Relaxed structures from a DFT study of one HCl molecule on free-standing graphene with a six-atom hole (one ring) whose 6 rim atoms each carry one H

They can include metastable forms, forms that only their symmetry keeps from distorting, and reference structures, such as a clean host or a free molecule. Many lattices were held, and may come from another functional. Learned potentials proposed many of the starting structures, and made any amorphous part.

A sheet (66 C, 1 Cl and 7 H atoms), relaxed in r2SCAN+rVV10:
74
Lattice="14.7365 0 0 -7.3683 12.7622 0 0 0 14" pbc="T T F"
H 0.001 1.825 5.609
H 1.575 0.901 5.836
H 13.162 0.901 5.821
C 0.001 2.894 5.753
C -1.22 3.555 5.828
C 1.221 3.554 5.831
C 3.688 0.72 5.946
C 11.05 0.72 5.936
C 2.506 1.443 5.871
C 12.231 1.443 5.86
C 2.472 2.83 5.86
C 9.823 2.835 5.946
C 12.266 2.83 5.853
C 3.692 3.547 5.921
C 11.046 3.546 5.917
C -1.228 4.968 5.908
C 1.229 4.968 5.91
C 0.001 5.672 5.929
C 6.146 0.706 5.981
C 8.592 0.706 5.977
C 4.918 1.42 5.96
C 7.369 1.414 5.979
C 9.82 1.42 5.954
C 4.915 2.835 5.951
C 7.369 2.838 5.978
C 6.146 3.546 5.976
C 8.592 3.546 5.974
C 3.688 4.966 5.954
C 6.144 4.96 5.996
C 8.594 4.96 5.995
C 11.05 4.966 5.952
C -2.46 5.675 5.955
C 2.46 5.675 5.956
C 4.911 5.672 5.996
C 7.369 5.665 6.018
C 9.826 5.672 5.995
C -2.458 7.087 5.995
C 0 7.093 5.975
C 2.459 7.087 5.995
C 4.91 7.084 6.032
C 9.828 7.084 6.033
C -3.682 7.793 6.031
C -1.225 7.799 5.995
C 1.225 7.799 5.995
C 3.683 7.793 6.028
C -3.678 9.213 6.05
C -1.223 9.212 6.01
C 1.224 9.212 6.008
C 3.679 9.213 6.045
C -2.454 9.924 6.025
C 0 9.92 6.003
C 2.455 9.923 6.02
C -2.451 11.338 6.007
C 0 11.344 5.995
C 2.452 11.338 6.001
C -3.681 12.038 6.007
C 3.682 12.038 5.998
C -1.222 12.052 5.991
C 1.223 12.052 5.987
C 7.369 7.087 6.056
C 6.141 7.791 6.069
C 8.596 7.791 6.07
C 6.151 9.206 6.113
C 8.587 9.206 6.116
C -4.898 9.929 6.089
C 4.899 9.929 6.083
C -4.864 11.317 6.071
C 4.865 11.316 6.061
H -5.796 11.858 6.112
H 5.796 11.858 6.099
C 7.369 9.869 6.156
H 7.369 10.945 6.217
H -0.01 1.751 7.875
Cl -0.016 0.572 8.391

A sheet (66 C, 1 Cl and 7 H atoms), relaxed in r2SCAN+rVV10:
74
Lattice="14.7365 0 0 -7.3683 12.7622 0 0 0 14" pbc="T T F"
H 1.577 0.911 5.606
C 2.504 1.446 5.747
C 3.686 0.719 5.823
H -0.009 1.813 5.816
C 2.466 2.833 5.823
C 1.213 3.554 5.848
H -5.803 11.848 5.813
C -3.684 12.036 5.847
C 6.142 0.705 5.95
C 4.914 1.419 5.903
C 4.91 2.835 5.924
C -0.005 2.89 5.855
C 3.686 3.547 5.903
C -1.222 3.553 5.931
C -1.231 4.968 5.947
C 1.224 4.969 5.912
C 3.682 4.967 5.949
C -0.004 5.672 5.94
C 2.455 5.675 5.947
C -3.682 9.213 5.946
C -4.903 9.928 5.929
C -2.458 9.923 5.94
C -4.868 11.313 5.853
C -2.454 11.337 5.911
C -1.226 12.051 5.947
C 8.588 0.706 6.024
C 7.365 1.413 5.99
C 9.816 1.42 6.041
C 7.364 2.837 5.989
C 9.819 2.835 6.015
C 12.264 2.83 5.993
C 6.141 3.545 5.97
C 8.587 3.545 6.002
C 11.043 3.545 5.995
C 6.139 4.959 5.989
C 8.589 4.959 5.995
C 11.047 4.966 5.979
C -2.463 5.674 5.97
C 4.906 5.671 5.989
C 7.364 5.664 6.001
C 9.822 5.671 5.986
C -2.462 7.087 5.97
C -0.004 7.094 5.968
C 2.454 7.087 5.989
C 4.905 7.084 6.023
C 7.364 7.086 6.014
C 9.824 7.084 5.979
C -3.686 7.792 5.969
C -1.229 7.799 5.97
C 1.221 7.799 5.989
C 3.678 7.792 6.026
C 6.138 7.791 6.04
C 8.591 7.791 5.994
C -1.227 9.212 5.968
C 1.22 9.213 6.011
C 8.582 9.206 5.99
C -0.003 9.92 5.989
C -0.003 11.344 5.99
C 1.219 12.052 6.027
C 11.047 0.721 6.079
H 13.165 0.908 6.096
C 12.231 1.444 6.057
C 3.674 9.213 6.063
C 6.148 9.206 6.077
C 2.451 9.923 6.05
C 4.895 9.928 6.107
C 7.366 9.87 6.054
H 7.369 10.947 6.092
C 2.448 11.338 6.064
C 3.677 12.038 6.108
C 4.86 11.314 6.15
H 5.793 11.852 6.212
H 1.513 0.889 7.904
Cl 0.492 0.275 8.393

A sheet (66 C, 1 Cl and 7 H atoms), relaxed in r2SCAN+rVV10:
74
Lattice="14.7365 0 0 -7.3683 12.7622 0 0 0 14" pbc="T T F"
Cl 7.355 12.216 5.621
H 7.351 11.025 6.107
H -0.005 1.822 7.82
H 1.567 0.91 7.918
H 13.159 0.91 7.924
C 2.464 2.838 7.938
C 12.262 2.838 7.94
C -0.005 2.899 7.875
C -1.223 3.562 7.913
C 1.213 3.561 7.912
C 3.682 0.73 8.013
C 6.14 0.716 8.027
C 8.586 0.716 8.028
C 11.045 0.729 8.018
C 4.912 1.429 8.012
C 7.363 1.423 8.022
C 9.814 1.429 8.015
C 2.499 1.451 7.955
C 12.228 1.451 7.96
C 4.909 2.844 7.995
C 7.363 2.847 8.013
C 9.818 2.844 7.997
C 3.685 3.554 7.972
C 6.14 3.555 8.007
C 8.586 3.555 8.008
C 11.041 3.554 7.974
C -1.232 4.976 7.953
C 1.222 4.977 7.952
C 3.681 4.975 7.988
C 6.138 4.969 8.019
C 8.588 4.969 8.019
C 11.045 4.975 7.989
C -2.464 5.683 7.986
C -0.005 5.681 7.964
C 2.454 5.683 7.985
C 4.905 5.681 8.019
C 7.363 5.674 8.036
C 9.821 5.681 8.019
C -2.463 7.096 8.019
C -0.005 7.102 7.999
C 2.452 7.096 8.019
C -1.23 7.808 8.019
C 1.219 7.808 8.019
C -1.228 9.221 8.038
C 1.218 9.221 8.039
C -0.005 9.93 8.036
C -0.005 11.354 8.036
C -1.228 12.061 8.036
C 1.217 12.061 8.037
C 4.903 7.093 8.055
C 7.363 7.096 8.078
C 9.823 7.093 8.054
C -3.687 7.801 8.056
C 3.676 7.801 8.058
C 6.135 7.799 8.097
C 8.591 7.8 8.096
C -3.682 9.221 8.088
C 3.671 9.221 8.091
C -4.902 9.937 8.146
C -2.459 9.932 8.062
C 2.449 9.932 8.065
C 4.891 9.937 8.15
C -4.868 11.325 8.137
C -2.456 11.347 8.055
C 2.445 11.347 8.059
C 4.857 11.324 8.145
C -3.686 12.047 8.069
C 3.675 12.047 8.075
C 6.142 9.213 8.172
C 8.584 9.213 8.169
C 7.363 9.874 8.242
H -5.799 11.866 8.17
H 5.788 11.866 8.18
H 7.363 10.944 8.379
